Relaxed structures from a DFT study of I2 adsorbed on bare Cu(111)

They can include metastable forms and reference structures, such as a clean host or a free molecule. Learned potentials proposed many of the starting structures, and made any amorphous part.

A slab (Cu64I2), relaxed in r2SCAN+rVV10 with the first 32 atoms held:
66
Lattice="10.07 0 0 -5.035 8.7209 0 0 0 23" pbc="T T F"
Cu 0 1.454 5
Cu 2.518 1.454 5
Cu 5.035 1.454 5
Cu 7.553 1.454 5
Cu -1.259 3.634 5
Cu 1.259 3.634 5
Cu 3.776 3.634 5
Cu 6.294 3.634 5
Cu -2.518 5.814 5
Cu 0 5.814 5
Cu 2.518 5.814 5
Cu 5.035 5.814 5
Cu -3.776 7.994 5
Cu -1.259 7.994 5
Cu 1.259 7.994 5
Cu 3.776 7.994 5
Cu 1.259 0.727 7.056
Cu 3.776 0.727 7.056
Cu 6.294 0.727 7.056
Cu 8.811 0.727 7.056
Cu 0 2.907 7.056
Cu 2.518 2.907 7.056
Cu 5.035 2.907 7.056
Cu 7.553 2.907 7.056
Cu -1.259 5.087 7.056
Cu 1.259 5.087 7.056
Cu 3.776 5.087 7.056
Cu 6.294 5.087 7.056
Cu -2.518 7.267 7.056
Cu 0 7.267 7.056
Cu 2.518 7.267 7.056
Cu 5.035 7.267 7.056
Cu 2.483 0.015 9.087
Cu 5.007 0.014 9.094
Cu 7.52 0.033 9.116
Cu 10.039 0.016 9.083
Cu 1.225 2.214 9.112
Cu 3.746 2.198 9.092
Cu 6.27 2.201 9.109
Cu 8.777 2.202 9.108
Cu -0.039 4.375 9.13
Cu 2.476 4.384 9.095
Cu 5.016 4.371 9.109
Cu 7.525 4.37 9.106
Cu -1.275 6.547 9.116
Cu 1.229 6.547 9.097
Cu 3.725 6.551 9.101
Cu 6.263 6.558 9.085
Cu -0.027 1.445 11.107
Cu 2.483 1.458 11.122
Cu 4.975 1.462 11.114
Cu 3.737 3.643 11.101
Cu -2.572 5.863 11.11
Cu 4.998 5.854 11.11
Cu -3.816 8.016 11.127
Cu -1.309 8.029 11.126
Cu 1.21 8.025 11.102
Cu 3.752 8.015 11.11
Cu 7.511 1.437 11.171
Cu 1.227 3.609 11.16
Cu -1.299 3.657 11.156
Cu 6.214 3.682 11.164
Cu -0.065 5.867 11.165
Cu 2.512 5.857 11.156
I 7.44 2.925 13.372
I 1.254 5.088 13.355

A slab (Cu64I2), relaxed in r2SCAN+rVV10 with the first 32 atoms held:
66
Lattice="10.07 0 0 -5.035 8.7209 0 0 0 23" pbc="T T F"
Cu 0 1.454 5
Cu 2.518 1.454 5
Cu 5.035 1.454 5
Cu 7.553 1.454 5
Cu -1.259 3.634 5
Cu 1.259 3.634 5
Cu 3.776 3.634 5
Cu 6.294 3.634 5
Cu -2.518 5.814 5
Cu 0 5.814 5
Cu 2.518 5.814 5
Cu 5.035 5.814 5
Cu -3.776 7.994 5
Cu -1.259 7.994 5
Cu 1.259 7.994 5
Cu 3.776 7.994 5
Cu 1.259 0.727 7.056
Cu 3.776 0.727 7.056
Cu 6.294 0.727 7.056
Cu 8.811 0.727 7.056
Cu 0 2.907 7.056
Cu 2.518 2.907 7.056
Cu 5.035 2.907 7.056
Cu 7.553 2.907 7.056
Cu -1.259 5.087 7.056
Cu 1.259 5.087 7.056
Cu 3.776 5.087 7.056
Cu 6.294 5.087 7.056
Cu -2.518 7.267 7.056
Cu 0 7.267 7.056
Cu 2.518 7.267 7.056
Cu 5.035 7.267 7.056
Cu 2.487 0.029 9.105
Cu 5.01 0.019 9.12
Cu 7.513 0.011 9.11
Cu 10.036 0.017 9.09
Cu 1.239 2.196 9.103
Cu 3.743 2.195 9.103
Cu 6.252 2.195 9.107
Cu 8.783 2.2 9.079
Cu -0.031 4.389 9.105
Cu 2.493 4.38 9.121
Cu 4.996 4.371 9.11
Cu 7.518 4.377 9.09
Cu -1.278 6.556 9.103
Cu 1.226 6.555 9.103
Cu 3.734 6.555 9.107
Cu 6.265 6.56 9.079
Cu -0.052 1.475 11.117
Cu 7.533 1.489 11.114
Cu -1.31 3.648 11.116
Cu 1.194 3.645 11.106
Cu 6.278 3.673 11.12
Cu -2.57 5.836 11.117
Cu 5.015 5.85 11.114
Cu -3.828 8.008 11.116
Cu -1.323 8.005 11.106
Cu 3.76 8.033 11.12
Cu 2.446 1.458 11.166
Cu 5.024 1.478 11.152
Cu 3.756 3.679 11.155
Cu -0.071 5.818 11.167
Cu 2.507 5.838 11.152
Cu 1.239 8.04 11.155
I 3.736 2.194 13.364
I 1.218 6.556 13.364

A slab (Cu64I2), relaxed in r2SCAN+rVV10 with the first 32 atoms held:
66
Lattice="10.07 0 0 -5.035 8.7209 0 0 0 23" pbc="T T F"
Cu 0 1.454 5
Cu 2.518 1.454 5
Cu 5.035 1.454 5
Cu 7.553 1.454 5
Cu -1.259 3.634 5
Cu 1.259 3.634 5
Cu 3.776 3.634 5
Cu 6.294 3.634 5
Cu -2.518 5.814 5
Cu 0 5.814 5
Cu 2.518 5.814 5
Cu 5.035 5.814 5
Cu -3.776 7.994 5
Cu -1.259 7.994 5
Cu 1.259 7.994 5
Cu 3.776 7.994 5
Cu 1.259 0.727 7.056
Cu 3.776 0.727 7.056
Cu 6.294 0.727 7.056
Cu 8.811 0.727 7.056
Cu 0 2.907 7.056
Cu 2.518 2.907 7.056
Cu 5.035 2.907 7.056
Cu 7.553 2.907 7.056
Cu -1.259 5.087 7.056
Cu 1.259 5.087 7.056
Cu 3.776 5.087 7.056
Cu 6.294 5.087 7.056
Cu -2.518 7.267 7.056
Cu 0 7.267 7.056
Cu 2.518 7.267 7.056
Cu 5.035 7.267 7.056
Cu 2.493 0.019 9.121
Cu 4.996 0.011 9.11
Cu 7.518 0.017 9.09
Cu 10.039 0.029 9.105
Cu 1.226 2.195 9.103
Cu 3.734 2.194 9.107
Cu 6.265 2.199 9.079
Cu 8.792 2.196 9.104
Cu -0.025 4.38 9.12
Cu 2.478 4.371 9.11
Cu 5.001 4.377 9.09
Cu 7.522 4.389 9.105
Cu -1.292 6.555 9.103
Cu 1.217 6.555 9.107
Cu 3.748 6.56 9.079
Cu 6.275 6.556 9.103
Cu 5.015 1.488 11.115
Cu 7.5 1.475 11.117
Cu -1.323 3.645 11.106
Cu 6.242 3.647 11.116
Cu 3.761 3.672 11.12
Cu 4.983 5.836 11.117
Cu 2.499 5.85 11.114
Cu -3.841 8.005 11.106
Cu 1.243 8.034 11.12
Cu 3.725 8.009 11.116
Cu -0.07 1.458 11.167
Cu 2.506 1.477 11.154
Cu 1.24 3.68 11.154
Cu -2.589 5.819 11.167
Cu -0.009 5.839 11.15
Cu -1.279 8.039 11.157
I 1.211 2.208 13.365
I -1.292 6.541 13.365

A slab (Cu64I2), relaxed in r2SCAN+rVV10 with the first 32 atoms held:
66
Lattice="10.07 0 0 -5.035 8.7209 0 0 0 23" pbc="T T F"
Cu 0 1.454 5
Cu 2.518 1.454 5
Cu 5.035 1.454 5
Cu 7.553 1.454 5
Cu -1.259 3.634 5
Cu 1.259 3.634 5
Cu 3.776 3.634 5
Cu 6.294 3.634 5
Cu -2.518 5.814 5
Cu 0 5.814 5
Cu 2.518 5.814 5
Cu 5.035 5.814 5
Cu -3.776 7.994 5
Cu -1.259 7.994 5
Cu 1.259 7.994 5
Cu 3.776 7.994 5
Cu 1.259 0.727 7.056
Cu 3.776 0.727 7.056
Cu 6.294 0.727 7.056
Cu 8.811 0.727 7.056
Cu 0 2.907 7.056
Cu 2.518 2.907 7.056
Cu 5.035 2.907 7.056
Cu 7.553 2.907 7.056
Cu -1.259 5.087 7.056
Cu 1.259 5.087 7.056
Cu 3.776 5.087 7.056
Cu 6.294 5.087 7.056
Cu -2.518 7.267 7.056
Cu 0 7.267 7.056
Cu 2.518 7.267 7.056
Cu 5.035 7.267 7.056
Cu 2.486 0.016 9.108
Cu 4.992 0.012 9.11
Cu 7.524 0.015 9.078
Cu 10.05 0.006 9.097
Cu 1.232 2.191 9.102
Cu 3.737 2.194 9.106
Cu 6.263 2.198 9.091
Cu 8.778 2.209 9.105
Cu -0.041 4.383 9.095
Cu 2.485 4.381 9.094
Cu 5.01 4.38 9.085
Cu 7.528 4.384 9.1
Cu -1.294 6.563 9.13
Cu 1.213 6.55 9.116
Cu 3.748 6.559 9.088
Cu 6.278 6.559 9.132
Cu -0.051 1.465 11.102
Cu 5.013 1.495 11.118
Cu 7.502 1.456 11.113
Cu -1.303 3.599 11.144
Cu 6.235 3.643 11.108
Cu 1.234 3.67 11.098
Cu 3.744 3.68 11.119
Cu 2.495 5.844 11.123
Cu 4.979 5.829 11.12
Cu 1.237 8.029 11.118
Cu 3.723 8.012 11.116
Cu 2.486 1.532 11.151
Cu -2.577 5.817 11.169
Cu 0 5.86 11.165
Cu -3.847 8.001 11.166
Cu -1.277 8.043 11.16
I 2.38 0.149 13.363
I -1.168 4.958 13.358

A slab (Cu64I2), relaxed in r2SCAN+rVV10 with the first 32 atoms held:
66
Lattice="10.07 0 0 -5.035 8.7209 0 0 0 23" pbc="T T F"
Cu 0 1.45 5
Cu 2.52 1.45 5
Cu 5.04 1.45 5
Cu 7.55 1.45 5
Cu -1.26 3.63 5
Cu 1.26 3.63 5
Cu 3.78 3.63 5
Cu 6.29 3.63 5
Cu -2.52 5.81 5
Cu 0 5.81 5
Cu 2.52 5.81 5
Cu 5.04 5.81 5
Cu -3.78 7.99 5
Cu -1.26 7.99 5
Cu 1.26 7.99 5
Cu 3.78 7.99 5
Cu 1.26 0.73 7.06
Cu 3.78 0.73 7.06
Cu 6.29 0.73 7.06
Cu 8.81 0.73 7.06
Cu 0 2.91 7.06
Cu 2.52 2.91 7.06
Cu 5.04 2.91 7.06
Cu 7.55 2.91 7.06
Cu -1.26 5.09 7.06
Cu 1.26 5.09 7.06
Cu 3.78 5.09 7.06
Cu 6.29 5.09 7.06
Cu -2.52 7.27 7.06
Cu 0 7.27 7.06
Cu 2.52 7.27 7.06
Cu 5.04 7.27 7.06
Cu 2.483 0.018 9.136
Cu 4.994 0.024 9.103
Cu 7.519 0.025 9.094
Cu 10.051 0.012 9.112
Cu 1.243 2.194 9.118
Cu 3.746 2.19 9.101
Cu 6.249 2.2 9.108
Cu 8.782 2.206 9.082
Cu -0.034 4.384 9.091
Cu 2.485 4.376 9.097
Cu 5.005 4.388 9.111
Cu 7.523 4.399 9.101
Cu -1.304 6.579 9.137
Cu 1.223 6.565 9.088
Cu 3.754 6.558 9.107
Cu 6.263 6.561 9.117
Cu -0.058 1.488 11.122
Cu 5.045 1.505 11.148
Cu 7.532 1.486 11.116
Cu -1.288 3.653 11.12
Cu 1.204 3.671 11.129
Cu 3.714 3.663 11.102
Cu 6.267 3.658 11.105
Cu -0.027 5.831 11.122
Cu 2.454 5.835 11.122
Cu 1.238 8.008 11.112
Cu 3.711 8.031 11.121
Cu 2.442 1.502 11.171
Cu -2.537 5.82 11.171
Cu 4.942 5.816 11.154
Cu -3.846 8.024 11.169
Cu -1.278 8.01 11.178
I 3.821 0.902 13.369
I 6.165 6.419 13.376

A slab (Cu64I2), relaxed in rev-vdW-DF2 with the first 32 atoms held:
66
Lattice="10.204 0 0 -5.102 8.8369 0 0 0 23.3059" pbc="T T F"
Cu 0 1.473 5.066
Cu 2.551 1.473 5.066
Cu 5.102 1.473 5.066
Cu 7.653 1.473 5.066
Cu -1.276 3.682 5.066
Cu 1.276 3.682 5.066
Cu 3.826 3.682 5.066
Cu 6.378 3.682 5.066
Cu -2.551 5.891 5.066
Cu 0 5.891 5.066
Cu 2.551 5.891 5.066
Cu 5.102 5.891 5.066
Cu -3.826 8.1 5.066
Cu -1.276 8.1 5.066
Cu 1.276 8.1 5.066
Cu 3.826 8.1 5.066
Cu 1.276 0.737 7.15
Cu 3.826 0.737 7.15
Cu 6.378 0.737 7.15
Cu 8.928 0.737 7.15
Cu 0 2.946 7.15
Cu 2.551 2.946 7.15
Cu 5.102 2.946 7.15
Cu 7.653 2.946 7.15
Cu -1.276 5.155 7.15
Cu 1.276 5.155 7.15
Cu 3.826 5.155 7.15
Cu 6.378 5.155 7.15
Cu -2.551 7.364 7.15
Cu 0 7.364 7.15
Cu 2.552 7.364 7.15
Cu 5.102 7.364 7.15
Cu 2.522 0.028 9.223
Cu 5.08 0.018 9.239
Cu 7.615 0.009 9.228
Cu 10.172 0.016 9.208
Cu 1.259 2.223 9.221
Cu 3.796 2.223 9.222
Cu 6.337 2.223 9.225
Cu 8.902 2.227 9.198
Cu -0.029 4.447 9.223
Cu 2.529 4.437 9.239
Cu 5.065 4.428 9.228
Cu 7.621 4.434 9.208
Cu -1.292 6.641 9.221
Cu 1.245 6.641 9.222
Cu 3.786 6.641 9.226
Cu 6.351 6.646 9.198
Cu 1.214 3.691 11.249
Cu -1.337 8.11 11.249
Cu -0.049 1.493 11.266
Cu 2.481 1.473 11.311
Cu 5.096 1.494 11.296
Cu 7.636 1.507 11.262
Cu -1.323 3.694 11.265
Cu 3.81 3.728 11.301
Cu 6.364 3.72 11.266
Cu -2.6 5.912 11.266
Cu -0.07 5.892 11.312
Cu 2.544 5.913 11.296
Cu 5.085 5.925 11.262
Cu -3.874 8.113 11.264
Cu 1.259 8.146 11.3
Cu 3.813 8.138 11.266
I 3.789 2.222 13.527
I 1.238 6.642 13.527

A slab (Cu64I2), relaxed in vdW-DF2 with the first 32 atoms held:
66
Lattice="10.6168 0 0 -5.3084 9.1944 0 0 0 24.2489" pbc="T T F"
Cu 0 1.533 5.271
Cu 2.655 1.533 5.271
Cu 5.308 1.533 5.271
Cu 7.963 1.533 5.271
Cu -1.327 3.831 5.271
Cu 1.327 3.831 5.271
Cu 3.981 3.831 5.271
Cu 6.636 3.831 5.271
Cu -2.655 6.13 5.271
Cu 0 6.13 5.271
Cu 2.655 6.13 5.271
Cu 5.308 6.13 5.271
Cu -3.981 8.428 5.271
Cu -1.327 8.428 5.271
Cu 1.327 8.428 5.271
Cu 3.981 8.428 5.271
Cu 1.327 0.766 7.439
Cu 3.981 0.766 7.439
Cu 6.636 0.766 7.439
Cu 9.289 0.766 7.439
Cu 0 3.065 7.439
Cu 2.655 3.065 7.439
Cu 5.308 3.065 7.439
Cu 7.963 3.065 7.439
Cu -1.327 5.363 7.439
Cu 1.327 5.363 7.439
Cu 3.981 5.363 7.439
Cu 6.636 5.363 7.439
Cu -2.655 7.662 7.439
Cu 0 7.662 7.439
Cu 2.655 7.662 7.439
Cu 5.308 7.662 7.439
Cu 2.637 0.029 9.589
Cu 5.301 0.013 9.618
Cu 10.596 0.009 9.567
Cu 1.327 2.301 9.586
Cu 3.961 2.307 9.603
Cu 6.602 2.306 9.597
Cu 9.274 2.31 9.561
Cu -0.017 4.626 9.589
Cu 2.646 4.61 9.618
Cu 5.278 4.595 9.6
Cu 7.942 4.606 9.567
Cu -1.327 6.899 9.586
Cu 1.306 6.904 9.602
Cu 3.947 6.903 9.598
Cu 6.619 6.907 9.561
Cu 2.624 9.192 9.6
Cu -0.035 1.541 11.721
Cu 7.97 1.559 11.717
Cu -1.36 3.829 11.72
Cu 1.267 3.82 11.679
Cu 6.654 3.867 11.711
Cu -2.689 6.139 11.721
Cu 5.315 6.156 11.717
Cu -4.014 8.426 11.72
Cu -1.387 8.417 11.679
Cu 4 8.464 11.711
Cu 2.585 1.51 11.776
Cu 5.332 1.541 11.758
Cu 3.991 3.882 11.766
Cu -0.069 6.107 11.776
Cu 2.678 6.138 11.758
Cu 1.337 8.479 11.766
I 3.957 2.304 14.108
I 1.303 6.903 14.108

A slab (Cu64I2), relaxed in RPBE with the first 32 atoms held:
66
Lattice="10.3882 0 0 -5.1941 8.9965 0 0 0 23.7268" pbc="T T F"
Cu 0 1.5 5.158
Cu 2.598 1.5 5.158
Cu 5.194 1.5 5.158
Cu 7.792 1.5 5.158
Cu -1.299 3.749 5.158
Cu 1.299 3.749 5.158
Cu 3.895 3.749 5.158
Cu 6.493 3.749 5.158
Cu -2.598 5.998 5.158
Cu 0 5.998 5.158
Cu 2.598 5.998 5.158
Cu 5.194 5.998 5.158
Cu -3.895 8.247 5.158
Cu -1.299 8.247 5.158
Cu 1.299 8.247 5.158
Cu 3.895 8.247 5.158
Cu 1.299 0.75 7.279
Cu 3.895 0.75 7.279
Cu 6.493 0.75 7.279
Cu 9.089 0.75 7.279
Cu 0 2.999 7.279
Cu 2.598 2.999 7.279
Cu 5.194 2.999 7.279
Cu 7.792 2.999 7.279
Cu -1.299 5.248 7.279
Cu 1.299 5.248 7.279
Cu 3.895 5.248 7.279
Cu 6.493 5.248 7.279
Cu -2.598 7.497 7.279
Cu 0 7.497 7.279
Cu 2.598 7.497 7.279
Cu 5.194 7.497 7.279
Cu 2.569 0.031 9.389
Cu 5.172 0.019 9.409
Cu 7.751 0.007 9.395
Cu 10.355 0.016 9.37
Cu 1.283 2.263 9.387
Cu 3.864 2.263 9.389
Cu 6.449 2.262 9.392
Cu 9.062 2.268 9.361
Cu -0.028 4.529 9.389
Cu 2.575 4.517 9.41
Cu 5.154 4.506 9.395
Cu 7.758 4.514 9.37
Cu -1.314 6.761 9.387
Cu 1.267 6.762 9.389
Cu 3.852 6.76 9.392
Cu 6.465 6.766 9.361
Cu 1.233 3.756 11.444
Cu -1.364 8.254 11.444
Cu -0.05 1.519 11.459
Cu 2.529 1.501 11.518
Cu 5.185 1.523 11.503
Cu 7.775 1.534 11.456
Cu -1.348 3.761 11.458
Cu 3.879 3.792 11.508
Cu 6.482 3.788 11.461
Cu -2.647 6.018 11.459
Cu -0.068 6 11.519
Cu 2.588 6.021 11.503
Cu 5.178 6.032 11.456
Cu -3.945 8.259 11.458
Cu 1.282 8.291 11.508
Cu 3.885 8.286 11.461
I 3.857 2.263 13.773
I 1.26 6.762 13.773
